Relaxed structures: R-3m CuRhO2(10-11) on C2/m Ga2O3(100)

2 cells of CuRhO2(10-11) on 2 of Ga2O3(100), with [1-210] along [010]; the film is strained by +0.8% and −1.1% in the plane and −0.1% along its normal. The learned potential PET-MAD placed the film on the substrate, for up to three pairs of terminations. DFT then relaxed up to 6 Å on each side of the interface, with the rest of the substrate held and the rest of the film rigid, and the same atoms of each slab alone.

The interface (18 Cu, 32 Ga, 84 O and 18 Rh atoms), relaxed in r2SCAN+rVV10:
152
Lattice="3.0397 0 0 0 11.6139 0 0 0 60.48" pbc="T T F"
O 1.518 1.219 6.992
O 1.52 4.522 7.01
O 1.518 7.026 6.992
O 1.52 10.329 7.01
Ga 3.038 5.777 7.269
Ga 3.038 11.584 7.269
Ga 1.519 2.866 7.87
Ga 1.519 8.673 7.87
O 3.039 2.855 8.932
O 3.039 8.661 8.932
O 0 5.8 9.16
O 0 11.607 9.16
Ga 1.52 5.769 10.174
Ga 1.52 11.575 10.174
Ga 3.038 2.958 10.88
Ga 3.038 8.765 10.88
O 1.518 4.153 11.015
O 1.518 9.96 11.015
O 1.519 1.573 11.085
O 1.519 7.38 11.085
O 0 2.749 12.904
O 0 8.556 12.904
O 0 0.141 12.992
O 0 5.948 12.992
Ga 1.52 1.353 13.072
Ga 1.52 7.16 13.072
Ga 0 4.341 13.88
Ga 0 10.148 13.88
O 1.52 4.299 14.918
O 1.52 10.106 14.918
O 1.52 1.485 15.002
O 1.52 7.292 15.002
Ga 0 1.442 16.041
Ga 0 7.249 16.041
Ga 1.52 4.431 16.849
Ga 1.52 10.237 16.849
O 0 5.643 16.928
O 0 11.45 16.928
O 0 3.035 17.017
O 0 8.842 17.017
O 1.52 4.206 18.845
O 1.52 10.013 18.845
O 1.52 1.599 18.933
O 1.52 7.406 18.933
Ga 0 2.811 19.013
Ga 0 8.618 19.013
Ga 1.52 5.799 19.821
Ga 1.52 11.606 19.821
O 0 2.942 20.943
O 0 5.756 20.86
O 0 8.749 20.943
O 0 11.563 20.86
Ga 1.52 2.9 21.982
Ga 1.52 8.707 21.982
Ga 0 0.081 22.79
Ga 0 5.888 22.79
O 1.52 1.293 22.87
O 1.52 7.1 22.87
O 1.52 4.492 22.958
O 1.52 10.299 22.958
O 2.999 3.03 24.822
O 0.016 5.654 24.788
O 0.023 8.847 24.838
O 3.01 11.463 24.789
Ga 1.491 4.24 24.931
Ga 1.532 10.047 24.944
Ga 2.929 1.445 25.737
Ga 0.087 7.251 25.748
O 1.405 1.446 26.785
O 1.504 4.283 26.844
O 1.609 7.272 26.779
O 1.502 10.141 26.869
Ga 3.022 4.301 27.881
Ga 3.02 10.114 27.91
Ga 1.344 1.363 28.697
O 0.137 5.906 28.704
Ga 1.663 7.085 28.706
O 2.876 0.108 28.802
O 2.84 2.79 28.947
O 0.145 8.586 28.945
O 1.182 1.42 30.649
O 1.818 7.131 30.619
Rh 0.328 8.341 31.042
Rh 2.679 2.662 31.133
Cu 1.349 11.262 31.218
O 1.856 9.599 31.821
O 1.121 3.905 31.942
Cu 0.941 5.74 32.367
O 0.606 7.584 32.889
O 2.533 1.925 32.961
Cu 2.619 0 33.149
Rh 2.132 8.647 33.715
Rh 0.996 2.931 33.783
O 0.677 9.673 34.735
O 2.49 3.892 34.784
Cu 2.412 5.698 35.075
Cu 0.854 11.464 35.178
O 0.854 1.694 35.422
O 2.343 7.521 35.382
Rh 2.357 2.622 36.396
Rh 0.837 8.428 36.396
O 0.838 3.507 37.438
O 2.357 9.314 37.438
Cu 0.84 5.319 37.709
Cu 2.36 11.126 37.709
O 2.357 1.323 37.979
O 0.837 7.13 37.979
Rh 0.837 2.209 39.021
Rh 2.357 8.016 39.021
O 2.357 3.094 40.063
O 0.838 8.901 40.063
Cu 2.36 4.906 40.334
Cu 0.84 10.713 40.334
O 0.837 0.91 40.604
O 2.357 6.717 40.604
Rh 2.357 1.796 41.646
Rh 0.837 7.603 41.646
O 0.838 2.681 42.688
O 2.357 8.488 42.688
Cu 0.84 4.493 42.959
Cu 2.36 10.3 42.959
O 2.357 0.498 43.229
O 0.837 6.305 43.229
Rh 0.837 1.383 44.271
Rh 2.357 7.19 44.271
O 2.357 2.268 45.313
O 0.838 8.075 45.313
Cu 2.36 4.08 45.584
Cu 0.84 9.887 45.584
O 0.837 0.085 45.854
O 2.357 5.892 45.854
Rh 2.357 0.97 46.896
Rh 0.837 6.777 46.896
O 0.838 1.855 47.938
O 2.357 7.662 47.938
Cu 0.841 3.671 48.22
Cu 2.361 9.466 48.249
O 0.84 5.479 48.483
O 2.359 11.29 48.473
Rh 0.839 0.538 49.516
Rh 2.36 6.397 49.542
O 0.84 7.326 50.445
O 2.359 1.394 50.553
Cu 0.84 9.111 50.591
Cu 2.364 3.249 50.761
O 2.362 5.07 51.02
O 0.839 10.865 51.097
Rh 2.359 0.2 52.159
Rh 0.842 5.194 52.415
Cu 0.845 2.849 52.842
O 0.839 1.048 53.112
O 2.362 5.526 53.483

The strained slab of R-3m CuRhO2(10-11) alone (18 Cu, 36 O and 18 Rh atoms), relaxed in r2SCAN+rVV10:
72
Lattice="3.0397 0 0 0 11.6139 0 0 0 38.4" pbc="T T F"
O 2.259 9.236 7.428
O 0.739 2.25 7.801
Cu 0.74 0.434 8.031
Rh 0.739 9.688 8.423
Rh 2.259 3.143 8.706
O 0.739 4.119 9.749
O 2.259 9.928 9.827
Cu 2.259 0.133 10.097
Cu 0.739 5.883 10.235
O 2.259 1.977 10.327
O 0.739 7.674 10.39
Rh 0.739 2.845 11.338
Rh 2.259 8.593 11.308
O 2.259 3.706 12.378
O 0.739 9.511 12.36
Cu 2.259 5.522 12.619
Cu 0.739 11.32 12.63
O 0.739 1.522 12.914
O 2.259 7.329 12.915
Rh 2.259 2.404 13.948
Rh 0.739 8.211 13.948
O 0.739 3.289 14.99
O 2.259 9.096 14.99
Cu 0.742 5.101 15.262
Cu 2.262 10.908 15.262
O 2.259 1.106 15.531
O 0.739 6.913 15.531
Rh 0.739 1.991 16.573
Rh 2.259 7.798 16.573
O 2.259 2.876 17.615
O 0.739 8.683 17.615
Cu 2.262 4.688 17.887
Cu 0.742 10.495 17.887
O 0.739 0.693 18.157
O 2.259 6.5 18.157
Rh 2.259 1.578 19.198
Rh 0.739 7.385 19.198
O 0.739 2.463 20.24
O 2.259 8.27 20.24
Cu 0.742 4.275 20.512
Cu 2.262 10.082 20.512
O 2.259 0.28 20.782
O 0.739 6.087 20.782
Rh 0.739 1.165 21.823
Rh 2.259 6.972 21.823
O 2.259 2.05 22.865
O 0.739 7.858 22.865
Cu 2.262 3.863 23.137
Cu 0.742 9.669 23.137
O 2.259 5.674 23.407
O 0.739 11.481 23.407
Rh 2.259 0.753 24.448
Rh 0.739 6.559 24.448
O 0.739 1.638 25.49
O 2.259 7.445 25.49
Cu 0.743 3.453 25.772
Cu 2.263 9.248 25.801
O 0.741 5.261 26.035
O 2.26 11.072 26.025
Rh 0.74 0.32 27.068
Rh 2.261 6.18 27.094
O 0.741 7.108 27.997
O 2.261 1.177 28.106
Cu 0.741 8.893 28.143
Cu 2.265 3.032 28.313
O 2.263 4.853 28.573
O 0.741 10.648 28.649
Rh 2.26 11.597 29.712
Rh 0.743 4.976 29.968
Cu 0.746 2.632 30.394
O 0.74 0.83 30.664
O 2.264 5.309 31.035
